Relaxed structures from a DFT study of the CsCl-type NiAl(110) / 12.1 Cl atoms per nm² / CsCl-type NiAl(110) junction

They can include metastable forms and reference structures, such as a clean host or a free molecule. Learned potentials proposed many of the starting structures, and made any amorphous part.

One of the parted halves (Al26Cl4Ni25), relaxed in r2SCAN with the first 20 atoms held:
55
Lattice="7.0148 0 0 2.3382 8.267 0 0 0 38" pbc="T T F"
Ni 3.507 0 6.5
Al 5.846 0.827 6.5
Ni 1.169 1.653 6.5
Al 3.507 2.48 6.5
Ni 5.846 3.307 6.5
Al 1.169 4.133 6.5
Ni 3.507 4.96 6.5
Al 5.846 5.787 6.5
Ni 8.184 6.614 6.5
Al 3.507 7.44 6.5
Ni 0 0 8.525
Al 2.338 0.827 8.525
Ni 4.676 1.653 8.525
Al 7.015 2.48 8.525
Ni 2.338 3.307 8.525
Al 4.676 4.133 8.525
Ni 7.015 4.96 8.525
Al 2.338 5.787 8.525
Ni 4.676 6.614 8.525
Al 7.015 7.44 8.525
Ni 1.174 1.656 10.545
Ni 5.841 3.301 10.539
Ni 3.513 4.955 10.522
Al 5.846 5.776 10.54
Ni 8.181 6.617 10.533
Al 3.499 7.439 10.548
Al 5.838 0.828 10.551
Al 3.51 2.471 10.559
Al 8.181 4.131 10.56
Ni 5.834 8.259 10.558
Al 7.009 2.465 12.543
Al 2.327 5.781 12.51
Al 6.992 7.416 12.544
Ni 6.982 0.003 12.585
Al 2.318 0.811 12.572
Ni 4.67 1.644 12.625
Ni 2.352 3.272 12.594
Al 4.676 4.109 12.569
Ni 6.976 4.954 12.604
Ni 4.677 6.571 12.553
Ni 8.162 6.599 14.44
Ni 1.168 1.652 14.487
Ni 5.873 3.311 14.472
Al 1.213 4.176 14.55
Ni 3.49 4.969 14.458
Ni 5.835 8.232 14.453
Al 3.514 7.397 14.588
Al 5.774 0.719 14.673
Al 3.473 2.471 14.801
Al 5.827 5.791 14.86
Cl 6.737 1.991 16.354
Al 3.617 4.868 16.779
Cl 3.474 2.667 17.258
Cl 5.707 5.514 17.301
Cl 2.332 5.871 18.129

One of the parted halves (Al25Cl4Ni25), relaxed in r2SCAN with the first 20 atoms held:
54
Lattice="7.0148 0 0 2.3382 8.267 0 0 0 38" pbc="T T F"
Ni 3.507 0 6.5
Al 5.846 0.827 6.5
Ni 1.169 1.653 6.5
Al 3.507 2.48 6.5
Ni 5.846 3.307 6.5
Al 1.169 4.133 6.5
Ni 3.507 4.96 6.5
Al 5.846 5.787 6.5
Ni 8.184 6.614 6.5
Al 3.507 7.44 6.5
Ni 0 0 8.525
Al 2.338 0.827 8.525
Ni 4.676 1.653 8.525
Al 7.015 2.48 8.525
Ni 2.338 3.307 8.525
Al 4.676 4.133 8.525
Ni 7.015 4.96 8.525
Al 2.338 5.787 8.525
Ni 4.676 6.614 8.525
Al 7.015 7.44 8.525
Ni 3.505 0.012 10.514
Ni 1.169 1.65 10.543
Ni 5.838 3.311 10.546
Ni 3.512 4.963 10.535
Ni 8.192 6.606 10.537
Al 5.85 0.828 10.552
Al 3.503 2.486 10.561
Al 1.17 4.131 10.561
Al 5.843 5.79 10.555
Al 3.509 7.44 10.557
Al 7.033 2.486 12.542
Al 2.336 5.774 12.55
Al 7.02 7.45 12.498
Al 2.346 0.814 12.55
Ni 4.682 1.663 12.6
Ni 2.332 3.291 12.643
Al 4.658 4.142 12.563
Ni 7.001 4.971 12.614
Ni 4.672 6.626 12.615
Ni 2.349 8.26 12.62
Ni 5.852 3.257 14.446
Ni 8.178 6.626 14.414
Ni 5.886 8.2 14.444
Ni 1.199 1.644 14.47
Ni 3.469 5.012 14.515
Al 5.872 0.885 14.588
Al 3.515 2.49 14.627
Al 8.173 4.151 14.645
Al 5.81 5.745 14.605
Al 3.504 7.401 14.694
Cl 7.306 7.953 16.352
Cl 1.261 0.525 16.545
Cl 3.112 3.778 16.533
Cl 6.499 4.385 16.477

One of the parted halves (Al26Cl3Ni26), relaxed in r2SCAN with the first 20 atoms held:
55
Lattice="7.0148 0 0 2.3382 8.267 0 0 0 38" pbc="T T F"
Al 6.557 0.598 27.742
Ni 1.88 1.425 27.742
Al 4.218 2.252 27.742
Ni 6.557 3.079 27.742
Al 1.88 3.905 27.742
Ni 4.218 4.732 27.742
Al 6.557 5.559 27.742
Ni 1.88 6.385 27.742
Al 4.218 7.212 27.742
Ni 6.557 8.039 27.742
Al 3.049 0.598 29.767
Ni 5.387 1.425 29.767
Al 0.711 2.252 29.767
Ni 3.049 3.079 29.767
Al 5.387 3.905 29.767
Ni 7.726 4.732 29.767
Al 3.049 5.559 29.767
Ni 5.387 6.385 29.767
Al 7.726 7.212 29.767
Ni 3.049 8.039 29.767
Cl 3.019 5.574 18.25
Cl 0.918 2.99 18.549
Cl 5.201 8.089 18.541
Al 2.062 4.247 19.87
Al 4.021 6.873 19.867
Al 3.079 0.636 21.569
Al 0.676 2.212 21.565
Al 5.27 3.98 21.602
Al 7.839 7.134 21.604
Ni 3.049 5.556 21.671
Ni 5.385 1.423 21.784
Ni 3 3.072 21.775
Ni 7.68 4.689 21.801
Ni 5.427 6.425 21.8
Ni 3.094 8.043 21.774
Al 6.552 0.601 23.699
Ni 1.878 1.424 23.678
Al 4.22 2.247 23.699
Ni 6.552 3.093 23.67
Al 1.89 3.925 23.7
Al 6.555 5.558 23.735
Al 4.206 7.19 23.7
Ni 6.558 8.021 23.671
Ni 4.214 4.725 23.755
Ni 1.882 6.389 23.754
Al 3.051 0.595 25.708
Ni 5.387 1.425 25.712
Al 0.708 2.254 25.708
Ni 3.043 3.071 25.718
Al 5.389 3.897 25.724
Ni 7.734 4.734 25.73
Al 3.049 5.558 25.746
Ni 5.378 6.382 25.73
Al 7.723 7.218 25.724
Ni 3.053 8.044 25.718

One of the parted halves (Al26Cl4Ni25), relaxed in r2SCAN with the first 20 atoms held:
55
Lattice="7.0148 0 0 2.3382 8.267 0 0 0 38" pbc="T T F"
Ni 3.507 0 6.5
Al 5.846 0.827 6.5
Ni 1.169 1.653 6.5
Al 3.507 2.48 6.5
Ni 5.846 3.307 6.5
Al 1.169 4.133 6.5
Ni 3.507 4.96 6.5
Al 5.846 5.787 6.5
Ni 8.184 6.614 6.5
Al 3.507 7.44 6.5
Ni 0 0 8.525
Al 2.338 0.827 8.525
Ni 4.676 1.653 8.525
Al 7.015 2.48 8.525
Ni 2.338 3.307 8.525
Al 4.676 4.133 8.525
Ni 7.015 4.96 8.525
Al 2.338 5.787 8.525
Ni 4.676 6.614 8.525
Al 7.015 7.44 8.525
Al 5.845 0.836 10.542
Ni 1.177 1.662 10.542
Ni 5.845 3.309 10.54
Ni 3.515 4.958 10.535
Ni 8.182 6.612 10.533
Al 3.513 7.444 10.538
Ni 5.839 8.266 10.547
Al 3.507 2.486 10.559
Al 1.172 4.139 10.567
Al 5.854 5.783 10.554
Ni 0.007 0.025 12.544
Al 7.046 2.497 12.544
Al 2.345 5.817 12.518
Al 7.009 7.455 12.536
Al 2.343 0.846 12.565
Ni 4.694 1.695 12.584
Ni 2.37 3.323 12.635
Al 4.704 4.145 12.576
Ni 7.02 4.979 12.641
Ni 4.686 6.608 12.567
Ni 3.513 0.021 14.447
Ni 8.168 6.64 14.434
Ni 1.184 1.623 14.501
Ni 5.882 3.28 14.465
Ni 3.505 5.012 14.464
Al 5.82 0.769 14.579
Al 1.256 4.23 14.638
Al 3.509 7.451 14.62
Al 3.56 2.495 14.799
Al 5.827 5.849 14.814
Cl 7.373 2.92 16.326
Al 3.675 4.911 16.783
Cl 3.745 2.697 17.246
Cl 5.709 5.735 17.265
Cl 2.348 5.778 18.183

One of the parted halves (Al25Cl3Ni26), relaxed in r2SCAN with the first 20 atoms held:
54
Lattice="7.0148 0 0 2.3382 8.267 0 0 0 38" pbc="T T F"
Al 6.557 0.598 27.742
Ni 1.88 1.425 27.742
Al 4.218 2.252 27.742
Ni 6.557 3.079 27.742
Al 1.88 3.905 27.742
Ni 4.218 4.732 27.742
Al 6.557 5.559 27.742
Ni 1.88 6.385 27.742
Al 4.218 7.212 27.742
Ni 6.557 8.039 27.742
Al 3.049 0.598 29.767
Ni 5.387 1.425 29.767
Al 0.711 2.252 29.767
Ni 3.049 3.079 29.767
Al 5.387 3.905 29.767
Ni 7.726 4.732 29.767
Al 3.049 5.559 29.767
Ni 5.387 6.385 29.767
Al 7.726 7.212 29.767
Ni 3.049 8.039 29.767
Cl 2.178 4.347 17.91
Cl 5.549 0.167 19.733
Cl 4.525 7.658 19.944
Al 2.108 4.28 19.996
Al 3.072 0.678 21.646
Al 5.256 3.949 21.61
Al 7.814 7.023 21.551
Ni 5.413 1.44 21.697
Al 0.703 2.248 21.683
Ni 2.999 3.062 21.806
Ni 7.626 4.644 21.778
Ni 3.01 5.522 21.775
Ni 5.396 6.374 21.78
Ni 3.095 8.009 21.831
Ni 6.572 8.005 23.597
Al 6.548 0.584 23.685
Ni 1.886 1.416 23.696
Al 4.237 2.223 23.696
Ni 6.527 3.072 23.669
Al 1.862 3.927 23.718
Al 6.518 5.546 23.715
Ni 1.857 6.386 23.727
Al 4.214 7.173 23.717
Ni 4.192 4.694 23.756
Al 3.06 0.583 25.702
Ni 5.391 1.418 25.715
Al 0.704 2.256 25.711
Ni 3.042 3.064 25.714
Al 5.387 3.893 25.726
Ni 7.727 4.749 25.735
Al 3.041 5.558 25.741
Ni 5.38 6.375 25.74
Al 7.718 7.22 25.71
Ni 3.056 8.048 25.725

One of the parted halves (Al26Cl3Ni25), relaxed in r2SCAN with the first 20 atoms held:
54
Lattice="7.0148 0 0 2.3382 8.267 0 0 0 38" pbc="T T F"
Ni 3.507 0 6.5
Al 5.846 0.827 6.5
Ni 1.169 1.653 6.5
Al 3.507 2.48 6.5
Ni 5.846 3.307 6.5
Al 1.169 4.133 6.5
Ni 3.507 4.96 6.5
Al 5.846 5.787 6.5
Ni 8.184 6.614 6.5
Al 3.507 7.44 6.5
Ni 0 0 8.525
Al 2.338 0.827 8.525
Ni 4.676 1.653 8.525
Al 7.015 2.48 8.525
Ni 2.338 3.307 8.525
Al 4.676 4.133 8.525
Ni 7.015 4.96 8.525
Al 2.338 5.787 8.525
Ni 4.676 6.614 8.525
Al 7.015 7.44 8.525
Al 5.84 0.833 10.541
Ni 1.175 1.659 10.545
Al 3.51 2.476 10.544
Ni 5.847 3.309 10.545
Ni 3.509 4.956 10.534
Al 5.847 5.784 10.547
Ni 8.184 6.618 10.544
Al 3.511 7.436 10.541
Al 8.183 4.137 10.557
Ni 5.841 8.259 10.554
Al 7.023 2.476 12.545
Al 2.327 5.79 12.539
Ni 9.348 8.266 12.529
Al 2.334 0.823 12.561
Ni 4.664 1.664 12.579
Ni 2.368 3.301 12.573
Al 4.684 4.128 12.562
Ni 6.995 4.973 12.592
Ni 4.68 6.59 12.573
Al 7.011 7.446 12.561
Ni 5.874 3.283 14.443
Ni 3.504 0.003 14.456
Ni 1.166 1.651 14.458
Ni 3.499 4.967 14.466
Ni 8.165 6.615 14.452
Al 1.187 4.12 14.621
Al 3.501 7.445 14.632
Al 5.859 0.81 14.651
Al 3.502 2.476 14.836
Al 5.833 5.796 14.837
Al 3.695 4.828 16.786
Cl 3.686 2.633 17.282
Cl 5.773 5.548 17.266
Cl 2.392 5.781 18.148

One of the parted halves (Al25Cl4Ni26), relaxed in r2SCAN with the first 20 atoms held:
55
Lattice="7.0148 0 0 2.3382 8.267 0 0 0 38" pbc="T T F"
Al 6.557 0.598 27.742
Ni 1.88 1.425 27.742
Al 4.218 2.252 27.742
Ni 6.557 3.079 27.742
Al 1.88 3.905 27.742
Ni 4.218 4.732 27.742
Al 6.557 5.559 27.742
Ni 1.88 6.385 27.742
Al 4.218 7.212 27.742
Ni 6.557 8.039 27.742
Al 3.049 0.598 29.767
Ni 5.387 1.425 29.767
Al 0.711 2.252 29.767
Ni 3.049 3.079 29.767
Al 5.387 3.905 29.767
Ni 7.726 4.732 29.767
Al 3.049 5.559 29.767
Ni 5.387 6.385 29.767
Al 7.726 7.212 29.767
Ni 3.049 8.039 29.767
Cl 2.794 5.176 18.121
Cl 0.865 2.495 19.075
Cl 5.501 0.175 19.766
Al 2.098 4.229 19.87
Cl 4.544 7.636 20.003
Al 0.7 2.257 21.497
Al 5.268 3.969 21.638
Al 7.824 7.034 21.57
Al 3.085 0.697 21.663
Ni 5.405 1.454 21.724
Ni 3 3.107 21.838
Ni 7.69 4.667 21.82
Ni 3.008 5.519 21.757
Ni 5.417 6.373 21.802
Ni 3.099 8.013 21.841
Ni 6.565 3.064 23.622
Ni 6.576 8.022 23.611
Al 6.553 0.596 23.683
Ni 1.869 1.447 23.657
Al 4.245 2.243 23.705
Al 1.881 3.941 23.737
Al 6.535 5.553 23.726
Ni 1.878 6.402 23.75
Al 4.223 7.189 23.718
Ni 4.207 4.724 23.775
Al 3.054 0.593 25.693
Ni 5.389 1.421 25.713
Al 0.705 2.257 25.705
Ni 3.049 3.067 25.715
Al 5.4 3.892 25.718
Ni 7.732 4.751 25.734
Ni 5.381 6.378 25.735
Al 7.718 7.226 25.715
Ni 3.053 8.049 25.72
Al 3.048 5.563 25.755
